Relaxed structures: amorphous Hf70Te30 oxide

A learned potential made each cell by melting and quenching, and DFT then relaxed it at 0 K.

A cell of the glass, with its volume free (Hf23O66Te10), relaxed in r2SCAN+rVV10:
99
Lattice="11.1954 0 0 0 11.1954 0 0 0 11.1954" pbc="T T T"
O 4.963 1.605 0.096
O 3.606 9.787 0.107
O 0.525 9.189 0.251
Hf 3.171 7.772 0.531
O 6.865 0.156 0.628
O 9.532 0.531 0.644
O 2.404 1.381 0.681
O 5.066 7.283 0.714
O 8.544 9.124 0.956
Te 8.066 5.191 1.16
Hf 6.536 2.097 1.334
Te 1.227 4.642 1.345
Hf 6.57 8.382 1.338
O 11.078 2.261 1.549
O 2.531 6.014 1.528
O 6.722 4.119 1.865
O 0.769 11.036 1.94
O 10.364 7.299 2.002
O 7.504 6.746 2.06
O 2.102 8.361 2.191
Hf 0.209 9.067 2.298
O 9.431 4.801 2.422
O 2.219 3.499 2.451
Hf 1.809 1.54 2.61
O 8.226 1.896 2.576
Hf 9.981 0.887 2.763
O 5.939 9.321 2.945
O 3.232 0.52 3.446
O 5.789 1.854 3.353
O 9.935 10.128 3.382
O 0.706 5.517 3.469
Te 10.193 6.259 3.559
O 3.939 5.532 3.746
Hf 2.473 6.86 3.66
O 0.25 1.659 4.022
O 3.748 8.334 4.14
O 0.459 8.084 4.182
Hf 7.464 2.306 4.524
Te 5.517 8.61 4.688
Hf 4.496 0.988 4.83
O 9.119 1.009 4.754
O 9.074 3.768 4.912
O 3.767 2.845 5.214
O 6.576 4.055 5.278
Hf 4.66 4.679 5.283
O 7.383 9.82 5.302
Hf 9.295 10.187 5.385
O 4.948 10.2 5.642
Hf 10.493 2.452 5.7
O 1.995 6.633 5.684
O 6.361 1.208 5.871
O 0.747 3.727 5.944
O 4.686 6.577 6.195
Hf 0.685 8.245 6.208
O 9.54 8.214 6.152
O 11.18 10.165 6.401
O 3.091 0.793 6.481
Hf 8.147 4.546 6.626
Hf 2.256 2.723 6.743
O 9.938 5.584 6.843
O 7.403 6.449 6.755
O 2.488 8.876 6.849
O 3.336 4.593 6.913
O 8.597 2.566 6.998
Hf 6.629 10.706 7.103
O 0.341 1.498 7.186
O 8.784 11.008 7.194
Te 3.184 6.495 7.322
Te 8.519 7.647 7.693
Hf 3.02 10.518 7.801
O 0.438 7.162 7.879
O 7.166 8.902 7.852
O 6.494 4.011 8.162
Hf 10.652 11.124 8.227
O 4.898 10.198 8.334
Te 10.756 5.178 8.527
O 2.544 2.774 8.628
O 9.002 4.375 8.815
O 4.754 6.384 8.821
O 6.577 0.748 8.906
Hf 7.737 2.385 8.89
O 1.342 10.054 9.006
O 10.02 9.355 9.085
O 9.37 1.261 9.294
O 3.264 0.493 9.632
Te 5.919 5.217 9.595
Hf 0.337 8.126 9.722
O 10.443 6.38 9.996
O 0.41 0.881 10.119
O 2.196 7.43 10.096
O 4.715 4.034 10.318
Hf 5.128 10.961 10.311
Hf 3.277 2.568 10.407
O 6.415 9.296 10.65
Te 8.2 10.371 10.807
Te 10.334 2.059 10.923
O 7.664 2.765 10.882
O 1.881 3.934 10.925
Hf 1.8 10.837 11.045

A cell of the glass, with its volume free (Hf23O66Te10), relaxed in r2SCAN+rVV10:
99
Lattice="11.0798 0 0 0 11.0798 0 0 0 11.0798" pbc="T T T"
Hf 2.205 4.874 0.086
Hf 7.872 7.898 0.238
O 6.931 3.508 0.269
Hf 8.945 3.989 0.272
O 4.457 2.457 0.364
O 1.662 6.687 0.624
O 4.281 5.181 0.677
O 11.041 4.812 0.883
O 6.03 7.182 0.914
O 8.734 6.037 0.981
O 3.265 11.054 0.972
Hf 10.845 6.9 1.145
O 0.74 0.15 1.404
Hf 5.146 0.55 1.396
Hf 2.22 1.753 1.392
Hf 2.111 9.378 1.521
Hf 5.215 3.751 1.786
O 3.691 8.26 1.789
O 2.159 3.842 1.858
O 6.015 10.067 2.067
O 6.495 1.91 2.332
O 9.348 3.615 2.326
O 7.986 8.14 2.273
O 9.231 0.811 2.378
O 0.38 8.376 2.414
O 3.971 1.88 2.638
Hf 5.485 8.261 2.613
Hf 0.245 4.144 2.824
O 7.024 4.346 2.796
O 0.705 2.101 2.907
Hf 8.18 6.286 2.963
Te 10.864 0.357 3.086
O 10.404 6.167 3.16
Te 7.976 2.548 3.396
O 2.066 10.063 3.409
O 4.548 4.312 3.624
O 6.254 6.622 3.647
Te 3.167 5.975 3.997
O 1.689 4.807 4.328
Hf 0.139 7.884 4.472
O 4.564 8.445 4.453
O 4.218 10.96 4.486
Te 4.454 1.688 4.714
O 10.536 3.853 4.772
Hf 6.129 4.903 4.849
O 8.131 5.433 4.811
O 2.166 7.496 4.788
O 6.825 2.999 4.97
O 9.289 8.023 5.04
O 2.758 2.363 5.085
Hf 2.874 9.571 5.171
O 0.162 1.395 5.529
O 4.207 5.768 5.608
O 0.611 9.447 5.634
Hf 1.119 3.136 5.809
Hf 9.655 5.236 6.011
O 0.137 6.507 6.125
Te 5.481 7.879 6.395
O 9.263 10.581 6.469
O 4.599 1.268 6.741
O 2.275 10.934 6.74
O 6.105 4.763 6.887
Hf 8.962 8.674 6.887
O 4.149 9.066 6.887
Hf 0.097 11.059 6.919
O 2.346 4.779 7.034
Te 8.262 1.999 7.064
O 8.502 3.875 7.087
O 6.978 8.922 7.228
O 8.7 6.6 7.345
O 11.021 4.249 7.36
O 1.697 2.222 7.66
Hf 4.27 4.9 7.802
O 9.928 1.695 7.9
Te 3.207 1.051 7.986
Te 1.035 5.741 7.994
O 5.049 6.855 8.054
O 10.487 9.159 8.336
Hf 7.5 5.406 8.423
O 7.192 2.056 8.604
O 4.154 2.961 8.584
O 0.591 0.331 9.032
Hf 0.238 2.533 9.328
Te 6.022 10.075 9.28
O 5.719 4.75 9.417
O 0.938 4.542 9.534
O 3.252 5.74 9.459
O 8.925 4.758 9.557
O 7.074 6.896 9.738
Hf 5.742 2.699 9.887
O 4.935 8.797 10.089
Te 10.716 9.982 10.083
O 7.603 9.613 10.176
Hf 5.044 6.651 10.295
O 5.747 0.542 10.48
O 9.964 2.435 10.694
O 1.764 2.47 10.691
O 1.235 9.235 10.671
O 9.885 8.076 10.888

A cell of the glass, with its volume free (Hf24O68Te10), relaxed in r2SCAN+rVV10:
102
Lattice="11.1973 0 0 0 11.1973 0 0 0 11.1973" pbc="T T T"
O 8.594 2.495 0.101
O 1.805 5.27 0.247
O 2.616 9.21 0.311
O 5.855 2.258 0.407
Hf 9.434 6.132 0.459
O 3.935 7.11 0.646
O 4.023 0.667 0.686
O 6.817 7.673 0.911
O 7.644 0.085 0.97
O 5.47 4.911 1.007
Hf 7.157 3.882 1.106
O 2.456 2.666 1.218
Te 1.069 4.006 1.444
Hf 5.854 0.697 1.866
O 5.158 9.91 1.916
O 8.383 5.221 2.007
O 1.728 7.487 1.951
O 9.298 7.83 2.12
Hf 3.481 8.619 2.136
Te 10.714 9.121 2.217
O 10.898 5.793 2.276
Hf 2.749 1.141 2.544
O 7.327 2.388 2.514
Te 6.781 8.44 2.621
Te 8.891 1.107 2.73
O 2.4 10.315 2.837
O 2.053 4.656 2.906
O 5.077 7.64 3.145
O 9.623 10.352 3.121
O 4.543 1.413 3.214
O 0.969 1.823 3.362
O 7.354 0.179 3.51
Hf 9.34 6.139 3.64
Hf 1.395 6.372 3.69
O 7.446 7.121 3.914
O 0.175 8.459 3.882
O 2.8 8.033 4.11
O 9.387 1.831 4.427
O 8.517 4.728 4.756
Hf 1.89 9.787 4.819
O 11.084 5.729 4.867
O 3.024 5.684 5.011
O 2.414 0.733 5.052
Hf 4.423 7.176 5.133
Te 0.72 1.685 5.29
O 0.141 10.824 5.264
O 9.398 7.399 5.424
Te 6.671 10.836 5.386
Te 3.753 3.817 5.616
O 5.77 8.643 5.716
Hf 8.5 3.095 5.772
O 1.977 3.275 5.85
O 8.149 9.699 5.9
O 3.572 9.975 5.911
O 5.909 6.062 5.978
O 7.378 1.236 6.151
Hf 7.468 7.473 6.156
Hf 10.295 9.245 6.243
O 1.057 8.564 6.317
O 4.423 2.061 6.659
Hf 10.155 5.784 6.723
O 9.926 3.738 6.894
Hf 3.288 0.452 7.003
O 3.707 7.558 7.011
O 6.928 3.476 7.061
O 4.175 4.637 7.259
O 5.649 10.953 7.266
O 1.416 0.985 7.436
O 8.052 5.871 7.357
O 0.673 5.872 7.661
O 9.931 7.796 7.716
Hf 4.892 9.081 7.663
Hf 6.117 5.143 7.834
Hf 6.172 1.75 7.907
Hf 1.841 7.394 7.876
O 6.654 8.03 8.004
O 10.431 10.264 7.97
O 3.19 10.074 8.379
O 7.669 1.214 9.028
Hf 0.385 0.382 9.099
O 5.59 3.367 9.217
O 4.615 0.987 9.284
O 0.977 8.481 9.321
O 2.891 6.75 9.519
Hf 10.063 8.679 9.547
O 10.33 1.794 9.647
O 5.705 6.274 9.644
Te 9.196 3.499 9.773
O 5.177 9.284 9.782
O 8.135 9.682 9.845
O 8.681 7.222 10.113
Hf 6.849 8.131 10.073
O 1.981 0.513 10.182
Hf 3.553 10.495 10.354
Hf 8.671 0.366 10.486
Te 4.315 2.449 10.503
O 10.458 10.513 10.578
O 10.456 4.6 10.684
O 7.928 4.834 10.687
Te 4.294 5.599 10.819
Hf 1.709 7.386 11.063
O 10.879 7.531 11.183

A cell of the glass, with its volume free (Hf23O66Te10), relaxed in r2SCAN+rVV10:
99
Lattice="10.9788 0 0 0 10.9788 0 0 0 10.9788" pbc="T T T"
O 9.254 0.711 0.148
O 1.755 0.849 0.077
O 8.98 8.532 0.053
Te 7.114 8.35 0.293
Te 10.943 10.809 0.333
Hf 2.846 2.665 0.366
O 7.718 5.696 0.419
Hf 0.9 6.046 0.701
O 4.677 1.591 0.835
Hf 5.701 5.39 0.784
O 9.065 3.522 0.934
Hf 5.652 10.859 1.249
O 1.807 4.377 1.259
O 4.265 4.016 1.356
O 10.136 6.163 1.441
O 4.321 9.42 1.5
O 10.891 1.026 1.931
O 7.004 1.502 1.887
Hf 8.963 1.847 2.088
O 4.47 6.507 2.053
O 7.184 9.743 2.061
O 2.697 2.172 2.348
O 1.863 6.784 2.347
O 6.668 4.28 2.353
Hf 8.713 5.156 2.37
Hf 5.452 2.639 2.53
Hf 3.303 8.227 2.623
O 1.627 9.75 2.608
O 9.73 9.531 2.701
Hf 3.036 5.077 2.864
O 7.577 6.85 2.999
Hf 1.534 0.881 3.168
O 9.442 3.415 3.304
O 5.024 0.508 3.361
Te 0.157 8.941 3.81
O 8.604 0.812 3.916
Hf 8.008 9.873 3.867
O 4.348 3.733 3.964
O 9.745 5.762 4.154
O 3.545 6.537 4.328
O 0.577 2.183 4.387
Te 6.308 6.87 4.386
O 3.611 9.204 4.374
O 1.563 4.964 4.523
O 6.336 8.738 4.525
O 6.459 2.492 4.656
O 0.349 10.592 4.72
O 2.728 0.764 4.884
Hf 10.647 4.011 4.945
Te 4.357 10.797 4.991
O 9.266 8.899 5.14
Te 5.338 3.781 5.63
Hf 8.144 1.727 5.733
O 7.476 6.571 5.828
Hf 9.508 6.883 5.828
O 9.077 3.38 5.945
Te 2.45 6.1 5.935
O 7.244 10.718 5.947
O 3.455 4.458 6.15
Hf 0.871 1.198 6.183
O 0.308 8.065 6.151
O 10.581 5.434 6.624
O 4.771 2.368 6.746
O 9.866 0.76 6.813
O 0.668 3.129 6.85
Hf 10.37 9.54 7.143
O 1.187 10.442 7.338
O 2.457 1.513 7.394
O 4.386 6.906 7.36
O 7.432 2.076 7.601
O 9.12 7.881 7.597
Te 6.722 9.841 7.611
O 1.908 5.235 7.848
Hf 2.89 3.423 7.943
O 5.635 0.212 8.287
O 4.755 4.219 8.38
Hf 10.971 4.479 8.377
O 8.419 10.255 8.362
Te 5.598 6.019 8.46
Hf 5.762 2.26 8.846
O 8.94 5.327 8.898
Hf 2.121 0.404 9.004
Hf 8.998 1.208 8.977
O 0.087 8.635 9.044
Te 1.912 7.94 9.089
O 9.81 2.993 9.205
O 2.842 9.582 9.323
O 0.008 0.368 9.377
Hf 9.334 7.246 9.438
O 7.226 7.675 9.421
O 3.744 1.956 9.465
O 1.681 3.428 9.624
O 0.187 6.092 9.741
O 7.426 1.941 10.004
O 4.829 6.391 10.147
Hf 8.179 3.982 10.231
O 6.149 3.95 10.304
O 6.43 9.981 10.571
O 1.968 7.676 10.934

A cell of the glass, with its volume free (Hf24O68Te10), relaxed in r2SCAN+rVV10:
102
Lattice="10.9594 0 0 0 10.9594 0 0 0 10.9594" pbc="T T T"
Te 8.856 4.313 0.067
O 2.461 7.187 0.251
O 10.282 5.617 0.377
O 4.88 5.175 0.505
O 3.104 9.944 0.614
Hf 7.108 0.878 0.68
Te 1.226 2.688 0.99
O 1.742 4.735 1.033
O 0.042 9.213 1.027
O 8.573 10.32 0.969
O 7.605 5.215 1.204
O 5.265 1.764 1.348
O 0.232 0.976 1.453
Hf 5.847 3.705 1.691
Hf 3.327 5.908 1.734
O 10.642 3.411 1.79
Hf 1.9 8.769 1.882
O 6 10.379 1.86
O 7.705 2.342 2.015
O 7.371 7.905 2.106
Hf 9.309 8.905 2.251
O 1.364 6.841 2.41
O 3.949 4.049 2.479
Hf 10.955 5.413 2.47
O 3.839 7.824 2.518
O 9.614 6.964 2.628
Te 4.211 0.624 2.66
O 1.956 2.368 2.699
O 1.987 10.587 2.945
Hf 7.821 6.023 3.158
Te 6.239 9.113 3.347
O 6.683 4.294 3.424
O 9.296 4.662 3.588
Hf 0.634 0.851 3.68
O 10.501 9.69 3.685
O 7.983 9.864 3.699
Hf 8.328 2.855 3.845
O 4.365 1.986 4.008
O 3.404 5.794 4.024
O 1.093 4.601 4.073
O 1.985 8.517 4.088
O 4.889 10.466 4.096
O 9.64 1.306 4.3
Hf 3.008 3.559 4.251
Te 3.565 7.606 4.562
O 7.08 1.405 4.723
O 6.936 6.764 4.78
O 1.711 2.094 5.026
O 10.552 6.888 5.138
Hf 0.301 8.699 5.302
Hf 8.431 10.888 5.53
O 0.88 10.755 5.634
O 7.855 3.6 5.773
O 4.619 3.678 5.83
Hf 0.805 5.516 5.794
O 6.643 9.293 5.834
Te 2.91 0.51 5.915
O 2.228 7.112 6.114
Hf 6.132 2.338 6.211
O 9.522 9.355 6.422
O 2.316 4.28 6.518
O 3.455 9.669 6.588
Hf 6.709 7.303 6.666
O 4.704 0.957 6.902
O 10.451 4.589 6.977
O 7.127 0.465 7.069
O 9.598 0.934 7.147
Te 3.976 5.061 7.125
O 8.575 6.689 7.261
O 4.826 7.839 7.279
Hf 5.513 10.031 7.339
Hf 8.358 4.591 7.445
O 0.751 8.741 7.359
O 6.347 5.419 7.511
O 2.122 0.867 7.604
Hf 0.283 10.763 7.72
Hf 2.786 8.204 7.944
O 6.943 2.925 8.034
Te 0.292 2.927 8.121
Hf 9.58 8.102 8.348
O 7.096 8.845 8.32
Hf 8.103 1.378 8.647
O 9.408 3.115 8.633
O 2.619 6.323 8.629
O 4.293 4.064 8.676
O 10.933 6.93 9.049
O 4.342 9.547 9.101
O 9.882 9.997 9.114
O 1.794 9.76 9.232
O 0.322 1.214 9.403
O 0.922 4.017 9.495
O 8.047 5.145 9.492
O 6.608 0.413 9.732
Hf 5.919 4.836 9.671
O 5.925 6.875 9.817
Te 3.19 10.813 9.945
Hf 1.232 5.962 10.161
O 8.603 7.851 10.185
Te 6.828 8.427 10.227
O 8.842 1.394 10.562
O 6.631 3.268 10.735
Hf 10.261 10.926 10.908
